Relaxed structures from a DFT study of Ti at the coincidence interface of Cu(111) with Ta-terminated WC-type TaN(0001)

They can include metastable forms and reference structures, such as a clean host or a free molecule. Learned potentials proposed many of the starting structures, and made any amorphous part.

A periodic cell (Cu83N27Ta36Ti, net moment 0.7 μB), relaxed in r2SCAN with the first 30 atoms held:
147
Lattice="7.5849 4.3791 0 -7.5849 4.3791 0 0 0 25.7241" pbc="T T T"
N 2.486 1.462 21.23
N -0.05 2.927 21.23
N 5.007 2.927 21.23
N -2.579 4.377 21.23
N 2.478 4.377 21.23
N 7.535 4.377 21.23
N -0.042 5.841 21.23
N 5.015 5.841 21.23
N 2.478 7.306 21.23
Ta -0.865 1.463 22.699
Ta -3.431 2.9 22.699
Ta 1.626 2.899 22.699
Ta -5.96 4.403 22.699
Ta -0.904 4.404 22.699
Ta 4.153 4.404 22.699
Ta -3.393 5.842 22.699
Ta 1.664 5.842 22.699
Ta -0.902 7.279 22.699
Cu -1.906 1.466 25.014
Cu 0.795 1.462 24.975
Cu -5.442 3.501 25.014
Cu -0.385 3.5 25.014
Cu 4.672 3.501 25.014
Cu -2.908 3.8 25.014
Cu 2.149 3.8 25.014
Cu -4.434 5.844 25.014
Cu -1.733 5.841 24.975
Cu 0.622 5.845 25.014
Cu 3.324 5.841 24.975
Cu -0.38 8.179 25.014
Cu -0.491 0.753 1.362
Cu -4.227 2.898 1.361
Cu -1.739 2.905 1.354
Cu 0.83 2.899 1.361
Cu 3.317 2.905 1.353
Cu -5.557 5.062 1.36
Cu -3.017 5.132 1.364
Cu -0.5 5.062 1.36
Cu 2.038 5.131 1.36
Cu 4.558 5.062 1.36
Cu -1.698 7.276 1.361
Cu 0.79 7.284 1.356
Cu -3.003 2.153 3.422
Cu -0.475 2.169 3.42
Cu 2.054 2.152 3.42
Cu -6.81 4.348 3.424
Cu -4.274 4.349 3.419
Cu -1.753 4.347 3.423
Cu 3.305 4.349 3.421
Cu 5.841 4.349 3.418
Cu 0.784 4.352 3.418
Cu -3.006 6.548 3.42
Cu -0.476 6.531 3.424
Cu 2.053 6.544 3.419
Cu -1.738 1.418 5.474
Cu 0.782 1.414 5.479
Cu -5.544 3.598 5.476
Cu -3.015 3.603 5.485
Cu -0.485 3.609 5.48
Cu 2.043 3.604 5.475
Cu 4.573 3.609 5.479
Cu -4.274 5.793 5.479
Cu -1.756 5.796 5.475
Cu 0.783 5.797 5.482
Cu 3.31 5.794 5.479
Cu -0.487 7.98 5.489
Cu -0.478 0.665 7.547
Cu -4.29 2.852 7.548
Cu -1.746 2.863 7.546
Cu 0.77 2.861 7.531
Cu 3.307 2.861 7.533
Cu -5.539 5.04 7.521
Cu 2.045 5.046 7.537
Cu -0.497 5.068 7.522
Cu 4.589 5.064 7.523
Cu -1.769 7.239 7.549
Cu -3.02 5.045 7.553
Cu 0.776 7.236 7.562
Cu -3.028 2.146 9.601
Cu -0.491 2.085 9.618
Cu 2.015 2.112 9.564
Cu -6.764 4.308 9.61
Cu -4.296 4.28 9.611
Cu -1.728 4.322 9.595
Cu 0.733 4.311 9.572
Cu 3.363 4.321 9.567
Cu 5.839 4.312 9.604
Cu 2.015 6.437 9.635
Cu -3.061 6.465 9.635
Cu -0.534 6.532 9.612
Cu -1.902 1.352 11.693
Cu -5.488 3.39 11.726
Cu -0.477 3.425 11.697
Cu 4.705 3.439 11.712
Cu -2.94 3.691 11.656
Ti 2.117 3.672 11.668
Cu -4.442 5.658 11.696
Cu -1.776 5.751 11.736
Cu 0.572 5.766 11.702
Cu 3.343 5.785 11.721
Cu -0.394 8.09 11.665
Cu 0.767 1.382 11.753
Ta -0.87 1.473 14.013
Ta -3.429 2.915 14.008
Ta -5.95 4.406 14.017
Ta -0.885 4.415 14.015
Ta 4.148 4.407 14.022
Ta 1.671 5.839 14.014
Ta -3.392 5.869 14.012
Ta -0.896 7.294 14.013
Ta 1.618 2.901 14.089
N 2.499 1.461 15.502
N -0.064 2.938 15.505
N 5.009 2.936 15.487
N -2.574 4.391 15.476
N 2.483 4.389 15.498
N 7.538 4.387 15.482
N -0.038 5.849 15.484
N 5.016 5.851 15.485
N 2.482 7.315 15.484
Ta -0.89 1.469 16.912
Ta -3.416 2.93 16.907
Ta 1.64 2.928 16.927
Ta -5.944 4.387 16.912
Ta -0.89 4.39 16.912
Ta 4.169 4.389 16.915
Ta -3.415 5.847 16.912
Ta 1.64 5.849 16.913
Ta -0.887 7.308 16.909
N 2.484 1.465 18.363
N -0.049 2.927 18.363
N 5.012 2.927 18.36
N -2.575 4.386 18.359
N 2.483 4.387 18.364
N 7.538 4.385 18.359
N -0.046 5.847 18.36
N 5.011 5.847 18.359
N 2.483 7.306 18.359
Ta -0.89 1.464 19.807
Ta -3.417 2.925 19.805
Ta 1.639 2.924 19.81
Ta -5.946 4.383 19.807
Ta -0.889 4.384 19.807
Ta 4.168 4.383 19.807
Ta -3.418 5.843 19.807
Ta 1.638 5.844 19.807
Ta -0.889 7.304 19.806

A periodic cell (Cu83N27Ta36Ti), relaxed in r2SCAN with the first 30 atoms held:
147
Lattice="7.5849 4.3791 0 -7.5849 4.3791 0 0 0 25.7241" pbc="T T T"
N 2.486 1.462 21.23
N -0.05 2.927 21.23
N 5.007 2.927 21.23
N -2.579 4.377 21.23
N 2.478 4.377 21.23
N 7.535 4.377 21.23
N -0.042 5.841 21.23
N 5.015 5.841 21.23
N 2.478 7.306 21.23
Ta -0.865 1.463 22.699
Ta -3.431 2.9 22.699
Ta 1.626 2.899 22.699
Ta -5.96 4.403 22.699
Ta -0.904 4.404 22.699
Ta 4.153 4.404 22.699
Ta -3.393 5.842 22.699
Ta 1.664 5.842 22.699
Ta -0.902 7.279 22.699
Cu -1.906 1.466 25.014
Cu 0.795 1.462 24.975
Cu -5.442 3.501 25.014
Cu -0.385 3.5 25.014
Cu 4.672 3.501 25.014
Cu -2.908 3.8 25.014
Cu 2.149 3.8 25.014
Cu -4.434 5.844 25.014
Cu -1.733 5.841 24.975
Cu 0.622 5.845 25.014
Cu 3.324 5.841 24.975
Cu -0.38 8.179 25.014
Cu -0.481 0.77 1.363
Cu -4.22 2.914 1.362
Cu -1.734 2.923 1.354
Cu 0.837 2.916 1.362
Cu 3.325 2.919 1.353
Cu -5.551 5.081 1.363
Cu -3.009 5.15 1.362
Cu -0.494 5.08 1.364
Cu 4.563 5.081 1.365
Cu 2.046 5.15 1.362
Cu -1.693 7.294 1.364
Cu 0.799 7.303 1.353
Cu -2.992 2.184 3.427
Cu -0.47 2.203 3.417
Cu 2.064 2.186 3.425
Cu -6.797 4.381 3.428
Cu -4.261 4.382 3.413
Cu -1.74 4.381 3.426
Cu 0.796 4.382 3.423
Cu 3.315 4.372 3.418
Cu 5.852 4.382 3.423
Cu -2.991 6.577 3.427
Cu -0.455 6.568 3.418
Cu 2.066 6.577 3.425
Cu -1.731 1.465 5.49
Cu 0.783 1.471 5.471
Cu 2.06 3.645 5.492
Cu 4.59 3.648 5.491
Cu -5.521 3.653 5.478
Cu -2.996 3.651 5.477
Cu -0.471 3.658 5.492
Cu -4.257 5.841 5.476
Cu -1.713 5.85 5.471
Cu 0.806 5.844 5.491
Cu 3.327 5.822 5.471
Cu -0.463 8.032 5.492
Cu -4.262 2.899 7.519
Cu -5.54 5.128 7.519
Cu -2.97 5.119 7.519
Cu -0.471 0.734 7.55
Cu -1.741 2.93 7.561
Cu 0.781 2.927 7.554
Cu 3.327 2.908 7.561
Cu -0.45 5.126 7.555
Cu 2.069 5.092 7.555
Cu 4.594 5.106 7.55
Cu -1.725 7.307 7.551
Cu 0.813 7.307 7.562
Cu -2.997 2.183 9.616
Cu -0.48 2.159 9.624
Cu 2.023 2.249 9.627
Cu -6.789 4.39 9.617
Ti -4.257 4.38 9.628
Cu -1.661 4.386 9.628
Cu 0.799 4.382 9.633
Cu 3.364 4.383 9.624
Cu 5.857 4.38 9.63
Cu 2.036 6.507 9.629
Cu -2.985 6.57 9.619
Cu -0.485 6.6 9.624
Cu 0.803 1.435 11.735
Cu -1.883 1.452 11.7
Cu -5.462 3.478 11.731
Cu -0.352 3.489 11.716
Cu 4.677 3.521 11.703
Cu -2.869 3.787 11.73
Cu 2.149 3.829 11.715
Cu -1.756 5.849 11.736
Cu 0.602 5.824 11.714
Cu -4.44 5.879 11.729
Cu 3.348 5.86 11.735
Cu -0.392 8.166 11.701
Ta -0.864 1.469 14.017
Ta -3.437 2.895 14.02
Ta 1.622 2.902 14.023
Ta -5.961 4.411 14.021
Ta -0.9 4.405 14.024
Ta 4.146 4.401 14.018
Ta -3.386 5.839 14.021
Ta 1.664 5.837 14.023
Ta -0.898 7.274 14.017
N 2.487 1.465 15.49
N -0.052 2.928 15.49
N 5.007 2.925 15.486
N -2.578 4.374 15.489
N 2.478 4.375 15.49
N 7.535 4.379 15.486
N -0.04 5.842 15.49
N 5.012 5.842 15.486
N 2.475 7.306 15.489
Ta -0.892 1.462 16.911
Ta -3.419 2.922 16.912
Ta 1.638 2.922 16.913
Ta -5.946 4.381 16.913
Ta -0.89 4.381 16.913
Ta 4.167 4.38 16.911
Ta -3.419 5.841 16.913
Ta 1.637 5.841 16.913
Ta -0.89 7.302 16.911
N 2.482 1.462 18.36
N -0.048 2.922 18.36
N 5.009 2.922 18.359
N -2.576 4.381 18.36
N 2.481 4.381 18.36
N 7.537 4.381 18.359
N -0.047 5.842 18.36
N 5.009 5.841 18.359
N 2.481 7.302 18.36
Ta -0.891 1.462 19.806
Ta -3.418 2.922 19.806
Ta 1.638 2.922 19.807
Ta -5.947 4.381 19.806
Ta -0.89 4.381 19.807
Ta 4.167 4.381 19.806
Ta -3.419 5.841 19.806
Ta 1.638 5.841 19.807
Ta -0.89 7.301 19.806

A periodic cell (Cu83N27Ta36Ti), relaxed in r2SCAN with the first 30 atoms held:
147
Lattice="7.5849 4.3791 0 -7.5849 4.3791 0 0 0 25.7241" pbc="T T T"
N 2.486 1.462 21.23
N -0.05 2.927 21.23
N 5.007 2.927 21.23
N -2.579 4.377 21.23
N 2.478 4.377 21.23
N 7.535 4.377 21.23
N -0.042 5.841 21.23
N 5.015 5.841 21.23
N 2.478 7.306 21.23
Ta -0.865 1.463 22.699
Ta -3.431 2.9 22.699
Ta 1.626 2.899 22.699
Ta -5.96 4.403 22.699
Ta -0.904 4.404 22.699
Ta 4.153 4.404 22.699
Ta -3.393 5.842 22.699
Ta 1.664 5.842 22.699
Ta -0.902 7.279 22.699
Cu -1.906 1.466 25.014
Cu 0.795 1.462 24.975
Cu -5.442 3.501 25.014
Cu -0.385 3.5 25.014
Cu 4.672 3.501 25.014
Cu -2.908 3.8 25.014
Cu 2.149 3.8 25.014
Cu -4.434 5.844 25.014
Cu -1.733 5.841 24.975
Cu 0.622 5.845 25.014
Cu 3.324 5.841 24.975
Cu -0.38 8.179 25.014
Cu -0.48 0.77 1.36
Cu -4.218 2.915 1.36
Cu -1.732 2.921 1.353
Cu 0.838 2.913 1.359
Cu 3.327 2.922 1.352
Cu -5.549 5.079 1.36
Cu -3.009 5.149 1.361
Cu -0.491 5.078 1.362
Cu 2.046 5.148 1.36
Cu 4.566 5.077 1.361
Cu -1.689 7.293 1.361
Cu 0.798 7.299 1.353
Cu -2.989 2.183 3.421
Cu -0.462 2.198 3.419
Cu 2.071 2.183 3.419
Cu -6.794 4.376 3.419
Cu -4.259 4.382 3.413
Cu -1.738 4.377 3.422
Cu 0.799 4.377 3.414
Cu 3.321 4.378 3.422
Cu 5.859 4.381 3.414
Cu -2.988 6.577 3.421
Cu -0.458 6.561 3.421
Cu 2.069 6.574 3.42
Cu -1.724 1.46 5.476
Cu 0.803 1.458 5.466
Cu -5.518 3.648 5.476
Cu -3 3.65 5.475
Cu 2.067 3.648 5.478
Cu -0.465 3.651 5.479
Cu 4.603 3.656 5.475
Cu -4.249 5.841 5.478
Cu -1.725 5.837 5.483
Cu 0.808 5.829 5.474
Cu 3.332 5.837 5.487
Cu -0.461 8.022 5.479
Cu -0.455 0.722 7.523
Cu -1.742 2.928 7.525
Cu 0.799 2.918 7.523
Cu 3.353 2.932 7.525
Cu -5.51 5.113 7.522
Cu -2.989 5.105 7.546
Cu -0.453 5.108 7.545
Cu -1.724 7.301 7.545
Cu 0.809 7.275 7.525
Cu -4.265 2.919 7.554
Cu 2.077 5.094 7.554
Cu 4.608 5.12 7.554
Cu 2.079 2.226 9.55
Cu -3.02 2.23 9.619
Cu -0.492 2.173 9.552
Cu -6.746 4.352 9.551
Cu -4.265 4.388 9.621
Cu -1.698 4.388 9.604
Cu 0.808 4.355 9.621
Cu 3.392 4.387 9.62
Cu 5.885 4.385 9.622
Cu -2.984 6.544 9.604
Cu 2.054 6.516 9.62
Cu -0.477 6.579 9.603
Cu -1.892 1.462 11.694
Ti 0.809 1.457 11.682
Cu -5.429 3.497 11.701
Cu -0.427 3.547 11.668
Cu 4.708 3.524 11.694
Cu -2.925 3.795 11.69
Cu 2.169 3.789 11.699
Cu -1.719 5.836 11.744
Cu 0.651 5.806 11.685
Cu 3.335 5.837 11.739
Cu -4.345 5.863 11.66
Cu -0.375 8.093 11.666
Ta -0.879 1.459 14.037
Ta -3.433 2.895 14.019
Ta 1.628 2.913 14.039
Ta -5.95 4.392 14.039
Ta -0.903 4.403 14.013
Ta 4.148 4.406 14.02
Ta -3.394 5.84 14.012
Ta 1.668 5.843 14.018
Ta -0.906 7.281 14.012
N 2.486 1.463 15.49
N -0.053 2.927 15.49
N 5.006 2.925 15.484
N -2.578 4.378 15.485
N 2.48 4.382 15.493
N 7.534 4.376 15.49
N -0.045 5.842 15.484
N 5.007 5.841 15.492
N 2.48 7.301 15.493
Ta -0.892 1.462 16.917
Ta -3.418 2.923 16.913
Ta 1.638 2.923 16.917
Ta -5.947 4.38 16.917
Ta -0.891 4.382 16.912
Ta 4.166 4.38 16.913
Ta -3.419 5.841 16.912
Ta 1.636 5.841 16.913
Ta -0.891 7.301 16.912
N 2.481 1.462 18.361
N -0.048 2.923 18.361
N 5.009 2.922 18.359
N -2.576 4.381 18.359
N 2.48 4.382 18.36
N 7.536 4.381 18.361
N -0.048 5.841 18.359
N 5.008 5.841 18.36
N 2.481 7.301 18.36
Ta -0.891 1.462 19.808
Ta -3.418 2.922 19.807
Ta 1.638 2.922 19.808
Ta -5.947 4.381 19.808
Ta -0.89 4.381 19.807
Ta 4.167 4.381 19.807
Ta -3.419 5.841 19.807
Ta 1.637 5.841 19.807
Ta -0.89 7.301 19.807

A periodic cell (Cu83N27Ta36Ti), relaxed in r2SCAN with the first 30 atoms held:
147
Lattice="7.5849 4.3791 0 -7.5849 4.3791 0 0 0 25.7241" pbc="T T T"
N 2.486 1.462 21.23
N -0.05 2.927 21.23
N 5.007 2.927 21.23
N -2.579 4.377 21.23
N 2.478 4.377 21.23
N 7.535 4.377 21.23
N -0.042 5.841 21.23
N 5.015 5.841 21.23
N 2.478 7.306 21.23
Ta -0.865 1.463 22.699
Ta -3.431 2.9 22.699
Ta 1.626 2.899 22.699
Ta -5.96 4.403 22.699
Ta -0.904 4.404 22.699
Ta 4.153 4.404 22.699
Ta -3.393 5.842 22.699
Ta 1.664 5.842 22.699
Ta -0.902 7.279 22.699
Cu -1.906 1.466 25.014
Cu 0.795 1.462 24.975
Cu -5.442 3.501 25.014
Cu -0.385 3.5 25.014
Cu 4.672 3.501 25.014
Cu -2.908 3.8 25.014
Cu 2.149 3.8 25.014
Cu -4.434 5.844 25.014
Cu -1.733 5.841 24.975
Cu 0.622 5.845 25.014
Cu 3.324 5.841 24.975
Cu -0.38 8.179 25.014
Cu -0.486 0.76 1.36
Cu -4.226 2.903 1.362
Cu -1.737 2.909 1.356
Cu 0.83 2.904 1.363
Cu 3.32 2.911 1.355
Cu -5.556 5.066 1.362
Cu -3.019 5.139 1.36
Cu -0.498 5.066 1.362
Cu 2.039 5.135 1.362
Cu 4.559 5.067 1.362
Cu -1.698 7.282 1.363
Cu 0.791 7.289 1.356
Cu -3.002 2.16 3.426
Cu -0.475 2.176 3.425
Cu 2.055 2.161 3.417
Cu -6.807 4.354 3.426
Cu -4.272 4.356 3.421
Cu -1.757 4.358 3.417
Cu 0.784 4.359 3.422
Cu 3.307 4.356 3.425
Cu 5.849 4.361 3.413
Cu -0.473 6.539 3.426
Cu 2.055 6.548 3.418
Cu -3.002 6.554 3.425
Cu -1.738 1.428 5.487
Cu 0.784 1.427 5.479
Cu -5.538 3.604 5.472
Cu -3.015 3.614 5.489
Cu -0.496 3.627 5.471
Cu 2.045 3.614 5.477
Cu 4.589 3.627 5.469
Cu -4.273 5.806 5.476
Cu -1.75 5.808 5.487
Cu 0.787 5.803 5.49
Cu 3.312 5.801 5.49
Cu -0.479 7.995 5.49
Cu -1.759 2.878 7.55
Cu 0.751 2.888 7.523
Cu 3.333 2.885 7.52
Cu -5.54 5.053 7.525
Cu -0.492 5.076 7.545
Cu 4.587 5.075 7.547
Cu -1.747 7.256 7.549
Cu -0.471 0.68 7.558
Cu -4.29 2.864 7.552
Cu 2.046 5.041 7.558
Cu -3.023 5.057 7.554
Cu 0.783 7.241 7.555
Cu -0.542 2.089 9.622
Cu -3.039 2.158 9.618
Ti 2.027 2.173 9.635
Cu -6.785 4.297 9.617
Cu -4.28 4.287 9.63
Cu -1.712 4.324 9.613
Cu 5.816 4.314 9.624
Cu 0.741 4.357 9.63
Cu 3.359 4.359 9.621
Cu -2.999 6.461 9.619
Cu -0.514 6.538 9.625
Cu 2.022 6.468 9.628
Cu -1.934 1.357 11.717
Cu -5.511 3.424 11.715
Cu -0.401 3.42 11.718
Cu 4.579 3.408 11.709
Cu -2.922 3.699 11.669
Cu 2.103 3.776 11.709
Cu -1.79 5.766 11.746
Cu 0.561 5.769 11.733
Cu 3.304 5.797 11.742
Cu -0.45 8.098 11.666
Cu 0.745 1.359 11.761
Cu -4.469 5.669 11.756
Ta -0.872 1.475 14.032
Ta -3.434 2.909 14.014
Ta 1.626 2.898 14.011
Ta -5.948 4.414 14.024
Ta -0.896 4.411 14.018
Ta 4.162 4.416 14.02
Ta -3.386 5.858 14.04
Ta 1.665 5.853 14.027
Ta -0.902 7.284 14.01
N 2.491 1.468 15.495
N -0.048 2.935 15.488
N 5.011 2.936 15.491
N -2.576 4.386 15.491
N 2.48 4.384 15.485
N 7.536 4.385 15.487
N -0.039 5.849 15.487
N 5.014 5.85 15.491
N 2.48 7.314 15.49
Ta -0.889 1.468 16.914
Ta -3.416 2.928 16.912
Ta 1.641 2.928 16.911
Ta -5.945 4.387 16.914
Ta -0.888 4.387 16.912
Ta 4.168 4.387 16.913
Ta -3.416 5.847 16.917
Ta 1.64 5.847 16.913
Ta -0.887 7.308 16.911
N 2.482 1.467 18.361
N -0.045 2.926 18.36
N 5.011 2.927 18.36
N -2.574 4.385 18.36
N 2.482 4.385 18.359
N 7.538 4.385 18.36
N -0.046 5.846 18.359
N 5.01 5.846 18.36
N 2.482 7.305 18.36
Ta -0.89 1.464 19.807
Ta -3.417 2.924 19.807
Ta 1.639 2.924 19.807
Ta -5.946 4.383 19.807
Ta -0.889 4.383 19.807
Ta 4.168 4.383 19.807
Ta -3.418 5.843 19.808
Ta 1.639 5.843 19.807
Ta -0.889 7.303 19.807

A periodic cell (Cu84N27Ta36Ti), relaxed in r2SCAN with the first 30 atoms held:
148
Lattice="7.5849 4.3791 0 -7.5849 4.3791 0 0 0 25.7241" pbc="T T T"
N 2.486 1.462 21.23
N -0.05 2.927 21.23
N 5.007 2.927 21.23
N -2.579 4.377 21.23
N 2.478 4.377 21.23
N 7.535 4.377 21.23
N -0.042 5.841 21.23
N 5.015 5.841 21.23
N 2.478 7.306 21.23
Ta -0.865 1.463 22.699
Ta -3.431 2.9 22.699
Ta 1.626 2.899 22.699
Ta -5.96 4.403 22.699
Ta -0.904 4.404 22.699
Ta 4.153 4.404 22.699
Ta -3.393 5.842 22.699
Ta 1.664 5.842 22.699
Ta -0.902 7.279 22.699
Cu -1.906 1.466 25.014
Cu 0.795 1.462 24.975
Cu -5.442 3.501 25.014
Cu -0.385 3.5 25.014
Cu 4.672 3.501 25.014
Cu -2.908 3.8 25.014
Cu 2.149 3.8 25.014
Cu -4.434 5.844 25.014
Cu -1.733 5.841 24.975
Cu 0.622 5.845 25.014
Cu 3.324 5.841 24.975
Cu -0.38 8.179 25.014
Cu -0.499 0.762 1.348
Cu -4.233 2.903 1.344
Cu -1.744 2.912 1.338
Cu 0.823 2.906 1.348
Cu 3.311 2.909 1.336
Cu -5.567 5.069 1.347
Cu -3.028 5.14 1.344
Cu -0.507 5.069 1.346
Cu 2.033 5.14 1.349
Cu 4.55 5.066 1.346
Cu -1.702 7.282 1.35
Cu 0.783 7.291 1.343
Cu -3.015 2.163 3.384
Cu -0.49 2.182 3.394
Cu 2.037 2.168 3.394
Cu -6.828 4.361 3.399
Cu -4.293 4.362 3.384
Cu -1.767 4.362 3.387
Cu 0.774 4.367 3.393
Cu 3.294 4.351 3.392
Cu 5.83 4.356 3.395
Cu -0.483 6.543 3.403
Cu -3.019 6.554 3.392
Cu 2.041 6.561 3.397
Cu -1.767 1.428 5.43
Cu 0.752 1.44 5.44
Cu -5.574 3.631 5.446
Cu -3.039 3.622 5.418
Cu -0.502 3.636 5.431
Cu 2.027 3.625 5.448
Cu 4.558 3.605 5.447
Cu -4.307 5.814 5.432
Cu -1.761 5.813 5.435
Cu 3.295 5.795 5.418
Cu 0.776 5.82 5.46
Cu -0.502 7.995 5.462
Cu -4.32 2.847 7.425
Cu -1.777 2.889 7.449
Cu -3.048 5.091 7.442
Cu -0.509 0.689 7.492
Cu 0.752 2.907 7.48
Cu 3.276 2.878 7.51
Cu 4.547 5.038 7.465
Cu -5.592 5.093 7.494
Cu -0.505 5.104 7.486
Cu 2.031 5.073 7.519
Cu -1.776 7.249 7.526
Cu 0.753 7.267 7.557
Cu -3.047 2.079 9.43
Cu -4.288 4.249 9.389
Cu -1.817 4.373 9.448
Cu -0.496 2.172 9.486
Cu 5.818 4.349 9.531
Cu 0.698 4.385 9.525
Cu 1.998 2.194 9.588
Cu 3.27 4.306 9.587
Cu -6.777 4.369 9.618
Cu -3.1 6.508 9.615
Cu 1.998 6.476 9.626
Cu -0.576 6.584 9.64
Cu -3.047 3.365 11.422
Cu -1.582 1.469 11.526
Cu -0.717 3.771 11.498
Ti -4.838 5.054 11.648
Cu 3.747 5.451 11.699
Cu 0.786 2.083 11.761
Cu 3.293 2.96 11.77
Cu 5.517 3.509 11.79
Cu 1.591 4.475 11.79
Cu -2.31 5.562 11.756
Cu -0.03 6.136 11.917
Cu 2.157 7.13 11.909
Cu 0.179 8.554 11.929
Ta -0.866 1.449 14
Ta -3.428 2.932 13.974
Ta -0.874 4.411 13.998
Ta 4.176 4.382 14.038
Ta 1.656 2.918 14.05
Ta -5.945 4.392 14.092
Ta 1.643 5.836 14.07
Ta -3.426 5.876 14.056
Ta -0.885 7.304 14.077
N 2.488 1.472 15.518
N -0.042 2.927 15.485
N 5.013 2.935 15.52
N -2.572 4.387 15.48
N 2.49 4.383 15.512
N 7.531 4.389 15.517
N -0.042 5.841 15.508
N 5.014 5.85 15.476
N 2.494 7.302 15.504
Ta -0.889 1.471 16.914
Ta -3.41 2.926 16.907
Ta 1.64 2.928 16.929
Ta -5.943 4.386 16.936
Ta -0.888 4.382 16.912
Ta 4.172 4.389 16.924
Ta -3.413 5.844 16.929
Ta 1.644 5.845 16.932
Ta -0.887 7.305 16.936
N 2.484 1.465 18.373
N -0.047 2.926 18.364
N 5.011 2.926 18.372
N -2.572 4.382 18.363
N 2.485 4.384 18.371
N 7.538 4.387 18.371
N -0.045 5.841 18.37
N 5.013 5.847 18.362
N 2.487 7.304 18.369
Ta -0.889 1.464 19.81
Ta -3.416 2.923 19.808
Ta 1.64 2.924 19.813
Ta -5.945 4.382 19.814
Ta -0.889 4.382 19.809
Ta 4.169 4.383 19.812
Ta -3.417 5.842 19.813
Ta 1.639 5.842 19.813
Ta -0.888 7.302 19.814

A periodic cell (Cu84N27Ta36Ti), relaxed in r2SCAN with the first 30 atoms held:
148
Lattice="7.5849 4.3791 0 -7.5849 4.3791 0 0 0 25.7241" pbc="T T T"
N 2.486 1.462 21.23
N -0.05 2.927 21.23
N 5.007 2.927 21.23
N -2.579 4.377 21.23
N 2.478 4.377 21.23
N 7.535 4.377 21.23
N -0.042 5.841 21.23
N 5.015 5.841 21.23
N 2.478 7.306 21.23
Ta -0.865 1.463 22.699
Ta -3.431 2.9 22.699
Ta 1.626 2.899 22.699
Ta -5.96 4.403 22.699
Ta -0.904 4.404 22.699
Ta 4.153 4.404 22.699
Ta -3.393 5.842 22.699
Ta 1.664 5.842 22.699
Ta -0.902 7.279 22.699
Cu -1.906 1.466 25.014
Cu 0.795 1.462 24.975
Cu -5.442 3.501 25.014
Cu -0.385 3.5 25.014
Cu 4.672 3.501 25.014
Cu -2.908 3.8 25.014
Cu 2.149 3.8 25.014
Cu -4.434 5.844 25.014
Cu -1.733 5.841 24.975
Cu 0.622 5.845 25.014
Cu 3.324 5.841 24.975
Cu -0.38 8.179 25.014
Cu -0.484 0.768 1.345
Cu -4.216 2.911 1.344
Cu -1.731 2.918 1.343
Cu 0.839 2.908 1.345
Cu 3.326 2.917 1.337
Cu -5.547 5.072 1.345
Cu -3.008 5.147 1.345
Cu -0.492 5.073 1.345
Cu 2.043 5.145 1.345
Cu 4.562 5.074 1.346
Cu -1.689 7.293 1.345
Cu 0.797 7.297 1.336
Cu -2.989 2.177 3.397
Cu -0.461 2.191 3.396
Cu 2.071 2.173 3.389
Cu -6.792 4.372 3.387
Cu -4.251 4.372 3.388
Cu -1.737 4.373 3.397
Cu 0.794 4.369 3.388
Cu 3.315 4.371 3.39
Cu 5.854 4.381 3.389
Cu -2.986 6.574 3.389
Cu -0.461 6.558 3.386
Cu 2.067 6.569 3.386
Cu 0.807 1.448 5.433
Cu -5.512 3.637 5.424
Cu 2.058 3.634 5.431
Cu 4.593 3.653 5.431
Cu -4.243 5.829 5.43
Cu -1.724 5.836 5.434
Cu 0.797 5.828 5.424
Cu 3.326 5.827 5.434
Cu -0.462 8.028 5.425
Cu -1.726 1.462 5.451
Cu -2.982 3.637 5.451
Cu -0.47 3.636 5.451
Cu -0.462 0.731 7.482
Cu -4.24 2.906 7.482
Cu 0.789 2.898 7.492
Cu 3.335 2.911 7.458
Cu -5.502 5.087 7.457
Cu -2.967 5.092 7.493
Cu -0.466 5.091 7.481
Cu 2.053 5.094 7.461
Cu 4.597 5.12 7.495
Cu -1.718 7.307 7.461
Cu 0.806 7.288 7.457
Cu -1.723 2.911 7.559
Cu 2.067 2.144 9.463
Cu 0.807 4.35 9.535
Cu -6.783 4.36 9.498
Cu -4.232 4.377 9.534
Cu 3.309 4.388 9.471
Cu 5.846 4.377 9.542
Cu -2.957 6.572 9.469
Cu -0.451 6.553 9.5
Cu 2.071 6.566 9.505
Cu -0.467 2.122 9.614
Cu -3.025 2.217 9.617
Cu -1.667 4.385 9.616
Cu 2.046 3.423 11.507
Cu 4.422 3.754 11.522
Cu -4.066 5.908 11.509
Cu 1.27 1.082 11.662
Cu 2.767 5.596 11.674
Cu -1.643 6.417 11.668
Ti 0.794 7.287 11.659
Cu -4.536 3.587 11.817
Cu 6.664 4.524 11.828
Cu 0.268 4.99 11.82
Cu -2.57 1.782 11.921
Cu -0.341 2.75 11.915
Cu -2.29 4.192 11.915
Ta 1.629 2.917 13.998
Ta -5.958 4.399 14.045
Ta 4.165 4.392 14.002
Ta -3.41 5.837 13.998
Ta 1.657 5.842 14.049
Ta -0.902 7.283 14.048
Ta -0.9 1.463 14.077
Ta -3.415 2.928 14.076
Ta -0.888 4.374 14.075
N 2.482 1.466 15.489
N -0.047 2.923 15.51
N 5.003 2.922 15.491
N -2.578 4.383 15.509
N 2.482 4.378 15.491
N 7.534 4.375 15.507
N -0.042 5.843 15.508
N 5.008 5.84 15.511
N 2.475 7.306 15.508
Ta -0.89 1.462 16.935
Ta -3.42 2.922 16.935
Ta 1.64 2.922 16.916
Ta -5.947 4.383 16.926
Ta -0.891 4.382 16.935
Ta 4.164 4.379 16.917
Ta -3.42 5.843 16.916
Ta 1.638 5.84 16.927
Ta -0.892 7.301 16.927
N 2.482 1.464 18.363
N -0.045 2.922 18.371
N 5.006 2.922 18.364
N -2.578 4.384 18.371
N 2.481 4.379 18.364
N 7.537 4.38 18.371
N -0.047 5.842 18.371
N 5.008 5.839 18.371
N 2.479 7.302 18.371
Ta -0.891 1.462 19.814
Ta -3.419 2.922 19.814
Ta 1.639 2.922 19.81
Ta -5.946 4.381 19.812
Ta -0.89 4.381 19.814
Ta 4.166 4.38 19.811
Ta -3.419 5.842 19.811
Ta 1.638 5.841 19.812
Ta -0.89 7.301 19.812
